Relaxed structures from a DFT study of BHF adsorbed on Mo(321)

They can include metastable forms and reference structures, such as a clean host or a free molecule. Learned potentials proposed many of the starting structures, and made any amorphous part.

A slab (BFHMo66), relaxed in rev-vdW-DF2 with the first 30 atoms held:
69
Lattice="9.9571 0 0 -1.9914 11.1768 0 0 0 25" pbc="T T F"
Mo 0 0 6
Mo 7.966 1.863 6
Mo 5.974 3.726 6
Mo 3.983 5.588 6
Mo 1.991 7.451 6
Mo 0 9.314 6
Mo 2.987 0.532 6.841
Mo 0.996 2.395 6.841
Mo 8.961 4.258 6.841
Mo 6.97 6.121 6.841
Mo 4.978 7.983 6.841
Mo 2.987 9.846 6.841
Mo 5.974 1.065 7.683
Mo 3.983 2.927 7.683
Mo 1.991 4.79 7.683
Mo 0 6.653 7.683
Mo 7.966 8.516 7.683
Mo 5.974 10.379 7.683
Mo 8.961 1.597 8.525
Mo 6.97 3.46 8.525
Mo 4.978 5.322 8.525
Mo 2.987 7.185 8.525
Mo 0.996 9.048 8.525
Mo -0.996 10.911 8.525
Mo 3.983 0.266 9.366
Mo 1.991 2.129 9.366
Mo 0 3.992 9.366
Mo 7.966 5.854 9.366
Mo 5.974 7.717 9.366
Mo 3.983 9.58 9.366
Mo 6.99 0.787 10.219
Mo 4.995 2.651 10.196
Mo 3.01 4.513 10.217
Mo 1.017 6.382 10.214
Mo -0.975 8.239 10.216
Mo 6.99 10.103 10.222
Mo 8.003 3.163 11.049
Mo 0.041 1.312 11.075
Mo 6.02 5.026 11.082
Mo 4.022 6.896 11.072
Mo 2.031 8.758 11.072
Mo 0.042 10.617 11.068
Mo 3.02 1.843 11.907
Mo 1.044 3.719 11.897
Mo -0.96 5.556 11.916
Mo 7.009 7.42 11.91
Mo 5.016 9.278 11.912
Mo 3.033 11.152 11.912
Mo 5.974 2.392 12.749
Mo 7.997 0.499 12.785
Mo 4.002 4.251 12.769
Mo 2.012 6.117 12.774
Mo 0.031 7.968 12.768
Mo 7.995 9.829 12.783
Mo 0.992 1.068 13.471
Mo 8.92 2.904 13.539
Mo 6.922 4.812 13.521
Mo 4.944 6.665 13.488
Mo 2.957 8.546 13.497
Mo 0.988 10.389 13.492
Mo 3.919 1.599 14.215
Mo 1.967 3.457 14.218
Mo -0.02 5.323 14.224
Mo 7.94 7.154 14.225
Mo 5.95 9.011 14.234
Mo 4.038 10.904 14.256
B 7.213 2.004 14.677
H 8.307 2.555 15.231
F 6.626 1.425 15.855

A slab (BFHMo66), relaxed in rev-vdW-DF2 with the first 30 atoms held:
69
Lattice="9.9571 0 0 -1.9914 11.1768 0 0 0 25" pbc="T T F"
Mo 0 0 6
Mo 7.966 1.863 6
Mo 5.974 3.726 6
Mo 3.983 5.588 6
Mo 1.991 7.451 6
Mo 0 9.314 6
Mo 2.987 0.532 6.841
Mo 0.996 2.395 6.841
Mo 8.961 4.258 6.841
Mo 6.97 6.121 6.841
Mo 4.978 7.983 6.841
Mo 2.987 9.846 6.841
Mo 5.974 1.065 7.683
Mo 3.983 2.927 7.683
Mo 1.991 4.79 7.683
Mo 0 6.653 7.683
Mo 7.966 8.516 7.683
Mo 5.974 10.379 7.683
Mo 8.961 1.597 8.525
Mo 6.97 3.46 8.525
Mo 4.978 5.322 8.525
Mo 2.987 7.185 8.525
Mo 0.996 9.048 8.525
Mo -0.996 10.911 8.525
Mo 3.983 0.266 9.366
Mo 1.991 2.129 9.366
Mo 0 3.992 9.366
Mo 7.966 5.854 9.366
Mo 5.974 7.717 9.366
Mo 3.983 9.58 9.366
Mo 6.994 0.788 10.218
Mo 5 2.655 10.217
Mo 3.006 4.515 10.218
Mo 1.014 6.377 10.212
Mo -0.976 8.241 10.219
Mo 6.993 10.106 10.218
Mo 0.039 1.311 11.075
Mo 8.007 3.167 11.083
Mo 6.009 5.032 11.061
Mo 4.023 6.892 11.068
Mo 2.026 8.757 11.072
Mo 0.037 10.618 11.07
Mo 3.025 1.838 11.906
Mo 1.036 3.71 11.915
Mo -0.97 5.573 11.882
Mo 6.997 7.434 11.906
Mo 5.02 9.294 11.908
Mo 3.022 11.15 11.903
Mo 7.987 0.52 12.778
Mo 5.994 2.377 12.762
Mo 4.016 4.243 12.768
Mo 2.047 6.114 12.757
Mo 0.023 7.949 12.772
Mo 7.993 9.826 12.779
Mo 0.966 1.085 13.482
Mo 8.927 2.943 13.508
Mo 6.94 4.794 13.508
Mo 4.964 6.688 13.479
Mo 2.953 8.544 13.487
Mo 0.958 10.395 13.482
Mo 3.971 1.566 14.217
Mo 1.979 3.452 14.224
Mo 7.914 7.168 14.239
Mo 5.964 9.023 14.239
Mo 3.956 10.875 14.22
Mo -0.015 5.298 14.271
B 8.219 4.822 15.512
H -0.487 4.765 15.983
F 7.391 4.519 16.535

A slab (BFHMo66), relaxed in rev-vdW-DF2 with the first 30 atoms held:
69
Lattice="9.9571 0 0 -1.9914 11.1768 0 0 0 25" pbc="T T F"
Mo 0 0 6
Mo 7.966 1.863 6
Mo 5.974 3.726 6
Mo 3.983 5.588 6
Mo 1.991 7.451 6
Mo 0 9.314 6
Mo 2.987 0.532 6.841
Mo 0.996 2.395 6.841
Mo 8.961 4.258 6.841
Mo 6.97 6.121 6.841
Mo 4.978 7.983 6.841
Mo 2.987 9.846 6.841
Mo 5.974 1.065 7.683
Mo 3.983 2.927 7.683
Mo 1.991 4.79 7.683
Mo 0 6.653 7.683
Mo 7.966 8.516 7.683
Mo 5.974 10.379 7.683
Mo 8.961 1.597 8.525
Mo 6.97 3.46 8.525
Mo 4.978 5.322 8.525
Mo 2.987 7.185 8.525
Mo 0.996 9.048 8.525
Mo -0.996 10.911 8.525
Mo 3.983 0.266 9.366
Mo 1.991 2.129 9.366
Mo 0 3.992 9.366
Mo 7.966 5.854 9.366
Mo 5.974 7.717 9.366
Mo 3.983 9.58 9.366
Mo 6.989 0.79 10.216
Mo 4.998 2.657 10.219
Mo 3.007 4.514 10.217
Mo 1.014 6.375 10.196
Mo -0.975 8.239 10.217
Mo 6.989 10.103 10.215
Mo 0.039 1.304 11.072
Mo 8.003 3.168 11.067
Mo 6.02 5.036 11.075
Mo 4.031 6.883 11.075
Mo 2.033 8.755 11.072
Mo 0.038 10.622 11.069
Mo 3.022 1.834 11.91
Mo 1.027 3.702 11.883
Mo -0.954 5.575 11.91
Mo 7.008 7.429 11.913
Mo 5.012 9.282 11.91
Mo 3.022 11.158 11.903
Mo 7.977 0.523 12.768
Mo 6.001 2.384 12.778
Mo 4.033 4.238 12.787
Mo 2.001 6.114 12.758
Mo 0.016 7.972 12.768
Mo 7.974 9.841 12.772
Mo 0.945 1.068 13.495
Mo 8.964 2.944 13.48
Mo 6.977 4.808 13.487
Mo 4.94 6.631 13.526
Mo 2.939 8.565 13.474
Mo 0.953 10.404 13.485
Mo 3.954 1.561 14.236
Mo 2.034 3.453 14.247
Mo -0.035 5.342 14.245
Mo 7.975 7.157 14.234
Mo 5.964 9.042 14.212
Mo 3.956 10.89 14.218
B 2.998 5.442 14.753
H 2.525 4.54 15.646
F 3.753 6.25 15.645

A slab (BFHMo66), relaxed in rev-vdW-DF2 with the first 30 atoms held:
69
Lattice="9.9571 0 0 -1.9914 11.1768 0 0 0 25" pbc="T T F"
Mo 0 0 6
Mo 7.966 1.863 6
Mo 5.974 3.726 6
Mo 3.983 5.588 6
Mo 1.991 7.451 6
Mo 0 9.314 6
Mo 2.987 0.532 6.841
Mo 0.996 2.395 6.841
Mo 8.961 4.258 6.841
Mo 6.97 6.121 6.841
Mo 4.978 7.983 6.841
Mo 2.987 9.846 6.841
Mo 5.974 1.065 7.683
Mo 3.983 2.927 7.683
Mo 1.991 4.79 7.683
Mo 0 6.653 7.683
Mo 7.966 8.516 7.683
Mo 5.974 10.379 7.683
Mo 8.961 1.597 8.525
Mo 6.97 3.46 8.525
Mo 4.978 5.322 8.525
Mo 2.987 7.185 8.525
Mo 0.996 9.048 8.525
Mo -0.996 10.911 8.525
Mo 3.983 0.266 9.366
Mo 1.991 2.129 9.366
Mo 0 3.992 9.366
Mo 7.966 5.854 9.366
Mo 5.974 7.717 9.366
Mo 3.983 9.58 9.366
Mo 6.989 0.789 10.217
Mo 4.997 2.651 10.212
Mo 3.007 4.515 10.219
Mo 1.019 6.38 10.218
Mo -0.972 8.239 10.218
Mo 6.991 10.106 10.217
Mo 0.035 1.307 11.061
Mo 8.005 3.167 11.068
Mo 6.009 5.031 11.072
Mo 4.02 6.892 11.07
Mo 2.031 8.762 11.075
Mo 0.041 10.618 11.083
Mo 3.014 1.847 11.882
Mo 1.023 3.708 11.906
Mo -0.954 5.568 11.908
Mo 7.005 7.425 11.902
Mo 5.017 9.289 11.906
Mo 3.027 11.161 11.915
Mo 7.999 0.518 12.768
Mo 6.03 2.389 12.757
Mo 4.006 4.224 12.772
Mo 2.018 6.101 12.778
Mo 0.021 7.971 12.778
Mo 7.985 9.828 12.762
Mo 0.966 1.069 13.509
Mo 8.947 2.962 13.479
Mo 6.935 4.818 13.487
Mo 4.94 6.669 13.482
Mo 2.957 8.536 13.483
Mo 0.961 10.394 13.508
Mo 1.939 3.443 14.239
Mo -0.01 5.297 14.239
Mo 7.939 7.15 14.22
Mo 5.963 9.018 14.216
Mo 3.97 10.903 14.224
Mo 3.968 1.571 14.27
B 2.244 1.095 15.512
H 3.496 1.044 15.984
F 1.42 0.79 16.538

A slab (BFHMo66), relaxed in rev-vdW-DF2 with the first 30 atoms held:
69
Lattice="9.9571 0 0 -1.9914 11.1768 0 0 0 25" pbc="T T F"
Mo 0 0 6
Mo 7.966 1.863 6
Mo 5.974 3.726 6
Mo 3.983 5.588 6
Mo 1.991 7.451 6
Mo 0 9.314 6
Mo 2.987 0.532 6.841
Mo 0.996 2.395 6.841
Mo 8.961 4.258 6.841
Mo 6.97 6.121 6.841
Mo 4.978 7.983 6.841
Mo 2.987 9.846 6.841
Mo 5.974 1.065 7.683
Mo 3.983 2.927 7.683
Mo 1.991 4.79 7.683
Mo 0 6.653 7.683
Mo 7.966 8.516 7.683
Mo 5.974 10.379 7.683
Mo 8.961 1.597 8.525
Mo 6.97 3.46 8.525
Mo 4.978 5.322 8.525
Mo 2.987 7.185 8.525
Mo 0.996 9.048 8.525
Mo -0.996 10.911 8.525
Mo 3.983 0.266 9.366
Mo 1.991 2.129 9.366
Mo 0 3.992 9.366
Mo 7.966 5.854 9.366
Mo 5.974 7.717 9.366
Mo 3.983 9.58 9.366
Mo 6.992 0.792 10.211
Mo 5 2.651 10.22
Mo 3.011 4.515 10.215
Mo 1.02 6.38 10.216
Mo -0.975 8.241 10.219
Mo 6.992 10.102 10.219
Mo 0.031 10.62 11.04
Mo 0.042 1.308 11.073
Mo 8.004 3.169 11.073
Mo 6.012 5.031 11.071
Mo 4.022 6.897 11.076
Mo 2.028 8.763 11.075
Mo 3.024 1.838 11.91
Mo 1.041 3.709 11.905
Mo -0.955 5.561 11.903
Mo 7.007 7.424 11.911
Mo 5.018 9.29 11.909
Mo 3.038 11.161 11.902
Mo 8.021 0.517 12.763
Mo 5.998 2.375 12.784
Mo 4.009 4.237 12.779
Mo 2.018 6.116 12.776
Mo 0.019 7.962 12.751
Mo 7.999 9.832 12.753
Mo 0.975 1.112 13.473
Mo 8.929 2.957 13.49
Mo 6.938 4.807 13.489
Mo 4.95 6.667 13.488
Mo 2.977 8.536 13.521
Mo 0.996 10.379 13.557
Mo 3.966 1.585 14.236
Mo 1.988 3.444 14.232
Mo -0.017 5.287 14.219
Mo 7.952 7.151 14.212
Mo 5.954 9.042 14.219
Mo 4 10.887 14.246
H 0.673 10.132 15.36
B 2.017 10.114 15.426
F 2.387 9.889 16.702
